Relaxed structures: C2/c Cu6Sn5(001) on P4/mmm CoPt(100)

1 cell of Cu6Sn5(001) on 4 of CoPt(100), with [110] along [021]; the film is strained by +2.6% and −2.3% in the plane and +0.0% along its normal. The learned potential PET-MAD placed the film on the substrate, for up to three pairs of terminations. DFT then relaxed up to 6 Å on each side of the interface, with the rest of the substrate held and the rest of the film rigid, and the same atoms of each slab alone.

The strained slab of C2/c Cu6Sn5(001) alone (18 Cu and 15 Sn atoms), relaxed in r2SCAN+rVV10:
33
Lattice="5.3438 3.7112 0 -5.3438 3.7112 0 0 0 26.88" pbc="T T F"
Sn 0.395 6.388 6.772
Cu -0.719 4.027 6.856
Cu 1.621 4.123 7.554
Sn -2.658 5.383 7.821
Cu -2.553 2.652 7.862
Cu 3.954 4.03 8.279
Sn -0.111 2.578 8.89
Cu -4.42 3.833 9.251
Sn 1.973 5.106 10.011
Cu -2.177 3.845 10.285
Sn -1.016 6.268 10.498
Cu 0.085 3.789 11.303
Sn 1.086 1.292 11.646
Cu 2.414 3.613 12.223
Sn -1.785 2.335 12.678
Cu -1.776 5.003 12.678
Cu 4.711 3.619 13.136
Sn 0.677 4.976 13.73
Cu -3.653 3.776 14.047
Sn 2.732 2.579 14.818
Cu -1.423 3.803 15.104
Sn -0.199 1.341 15.353
Cu 0.819 3.805 16.163
Sn -3.521 2.586 16.466
Cu 3.138 4.027 17.047
Cu -1.031 2.609 17.45
Sn -1.096 5.317 17.471
Cu 0.096 0.322 17.896
Sn 1.47 2.655 18.703
Cu -2.956 3.802 18.805
Cu -0.631 3.854 19.621
Sn -1.8 1.336 19.719
Sn 0.486 6.176 20.08

The interface (20 Co, 18 Cu, 20 Pt and 15 Sn atoms), relaxed in r2SCAN+rVV10:
73
Lattice="5.3438 3.7112 0 -5.3438 3.7112 0 0 0 40.32" pbc="T T F"
Pt -1.336 1.856 6.859
Pt 1.336 1.856 6.859
Pt -1.336 5.567 6.859
Pt 1.336 5.567 6.859
Co 0 0 8.195
Co -2.672 3.711 8.195
Co 0 3.711 8.195
Co 2.672 3.711 8.195
Pt -1.336 1.856 9.531
Pt 1.336 1.856 9.531
Pt -1.336 5.567 9.531
Pt 1.336 5.567 9.531
Co 0 0 10.867
Co -2.672 3.711 10.867
Co 0 3.711 10.867
Co 2.672 3.711 10.867
Pt -1.336 1.856 12.203
Pt 1.336 1.856 12.203
Pt -1.336 5.567 12.203
Pt 1.336 5.567 12.203
Co 0 0 13.539
Co -2.672 3.711 13.539
Co 0 3.711 13.539
Co 2.672 3.711 13.539
Pt -1.336 1.859 14.867
Pt 1.333 1.86 14.861
Pt -1.338 5.567 14.883
Pt 1.334 5.568 14.859
Co -5.334 3.715 16.177
Co -2.666 3.72 16.186
Co -0.003 3.717 16.177
Co 2.69 3.711 16.193
Pt -1.335 1.862 17.538
Pt 1.345 1.871 17.523
Pt 1.323 5.57 17.524
Pt -1.34 5.557 17.597
Co -2.686 3.643 18.745
Co 5.267 3.732 18.786
Co 2.612 3.771 18.801
Co -0.08 3.704 18.858
Cu 1.073 5.645 20.038
Sn 1.587 1.724 20.194
Cu -1.673 1.927 20.155
Cu -1.289 4.323 20.988
Sn 4.339 3.335 21.242
Cu -0.122 2.273 21.997
Sn 1.333 4.551 22.3
Cu 2.365 2.057 22.661
Sn -2 3.316 23.393
Cu -0.77 5.713 23.712
Sn 0.432 0.746 23.991
Cu 1.476 5.699 24.733
Sn 2.485 3.202 25.068
Cu -1.552 1.815 25.644
Sn -0.407 4.248 26.099
Cu -0.399 6.916 26.099
Cu 0.745 1.821 26.557
Sn -3.289 3.178 27.151
Cu -2.275 5.69 27.469
Sn 4.11 4.493 28.24
Cu -0.046 5.716 28.526
Sn 1.178 3.255 28.775
Cu 2.197 5.718 29.585
Sn -2.143 4.5 29.887
Cu -0.828 2.229 30.469
Sn -5.062 3.519 30.892
Cu 0.347 4.523 30.872
Cu 1.474 2.236 31.318
Sn 2.848 4.568 32.125
Cu -1.579 5.716 32.227
Cu 0.746 5.767 33.043
Sn -0.422 3.249 33.14
Sn -3.48 4.378 33.502

The interface (20 Co, 18 Cu, 20 Pt and 15 Sn atoms), relaxed in r2SCAN+rVV10:
73
Lattice="5.3438 3.7112 0 -5.3438 3.7112 0 0 0 40.32" pbc="T T F"
Co 0 0 6.673
Co -2.672 3.711 6.673
Co 0 3.711 6.673
Co 2.672 3.711 6.673
Pt -1.336 1.856 8.009
Pt 1.336 1.856 8.009
Pt -1.336 5.567 8.009
Pt 1.336 5.567 8.009
Co 0 0 9.345
Co -2.672 3.711 9.345
Co 0 3.711 9.345
Co 2.672 3.711 9.345
Pt -1.336 1.856 10.681
Pt 1.336 1.856 10.681
Pt -1.336 5.567 10.681
Pt 1.336 5.567 10.681
Co 0 0 12.017
Co -2.672 3.711 12.017
Co 0 3.711 12.017
Co 2.672 3.711 12.017
Pt -1.336 1.856 13.353
Pt 1.336 1.856 13.353
Pt -1.336 5.567 13.353
Pt 1.336 5.567 13.353
Co -5.34 3.713 14.669
Co -2.668 3.715 14.67
Co -0.004 3.714 14.694
Co 2.665 3.711 14.665
Pt -1.342 1.847 15.99
Pt 1.333 1.863 16.034
Pt -1.341 5.583 16.012
Pt 1.333 5.57 16.014
Co -2.673 3.72 17.272
Co 0.008 3.712 17.318
Co 2.661 3.705 17.324
Co 5.34 3.713 17.302
Pt -1.314 1.861 18.657
Pt -1.335 5.551 18.714
Pt 1.321 5.591 18.695
Pt 1.314 1.818 18.751
Cu 2.638 3.751 19.893
Cu 5.18 3.791 19.999
Sn -2.53 3.623 20.154
Sn 0.17 5.017 21.03
Cu -4.252 3.898 22.044
Sn 2.131 2.638 22.102
Cu -1.858 4.016 22.708
Sn -0.785 1.603 23.103
Cu -0.746 6.348 23.169
Cu 0.399 4.03 23.64
Sn -3.603 2.612 24.228
Cu 2.744 3.852 24.512
Sn -1.557 5.05 25.3
Cu 4.993 3.796 25.565
Sn 0.838 2.583 25.851
Cu -3.465 3.766 26.623
Sn 2.902 4.966 26.942
Cu -1.14 3.609 27.537
Cu 0.013 1.287 27.992
Sn 0.005 6.042 27.992
Cu 1.157 3.615 28.45
Sn -2.852 5.02 29.04
Cu 3.481 3.766 29.375
Sn -0.779 2.539 30.175
Cu -4.962 3.836 30.379
Sn 1.581 5.104 30.6
Cu -2.712 3.858 31.398
Sn 3.67 2.667 31.91
Cu -0.434 4.058 32.344
Cu 0.794 6.356 32.731
Sn 0.794 1.589 32.825
Cu 1.857 4.056 33.054
Sn -2.087 2.437 33.697

The strained slab of C2/c Cu6Sn5(001) alone (18 Cu and 15 Sn atoms), relaxed in r2SCAN+rVV10:
33
Lattice="5.3438 3.7112 0 -5.3438 3.7112 0 0 0 26.88" pbc="T T F"
Sn -2.044 2.615 6.655
Sn -0.121 5.057 7.293
Cu 4.17 3.845 7.458
Sn 2.155 2.337 8.211
Cu -4.139 3.569 8.192
Cu 2.253 4.946 8.661
Cu -1.871 3.858 9.201
Sn -0.551 1.506 9.606
Cu -0.78 6.242 9.659
Cu 0.427 3.955 10.063
Sn -3.668 2.63 10.78
Cu 2.759 3.807 10.976
Sn -1.56 4.983 11.751
Cu 4.982 3.8 12.063
Sn 0.828 2.586 12.348
Cu -3.475 3.769 13.12
Sn 2.891 4.969 13.439
Cu -1.151 3.612 14.034
Cu 0.003 1.29 14.489
Sn -0.005 6.045 14.489
Cu 1.146 3.618 14.947
Sn -2.863 5.023 15.537
Cu 3.47 3.77 15.873
Sn -0.79 2.543 16.672
Cu -4.973 3.839 16.877
Sn 1.57 5.108 17.097
Cu -2.723 3.861 17.896
Sn 3.659 2.67 18.408
Cu -0.445 4.062 18.842
Cu 0.783 6.36 19.229
Sn 0.783 1.592 19.323
Cu 1.847 4.059 19.552
Sn -2.098 2.44 20.195
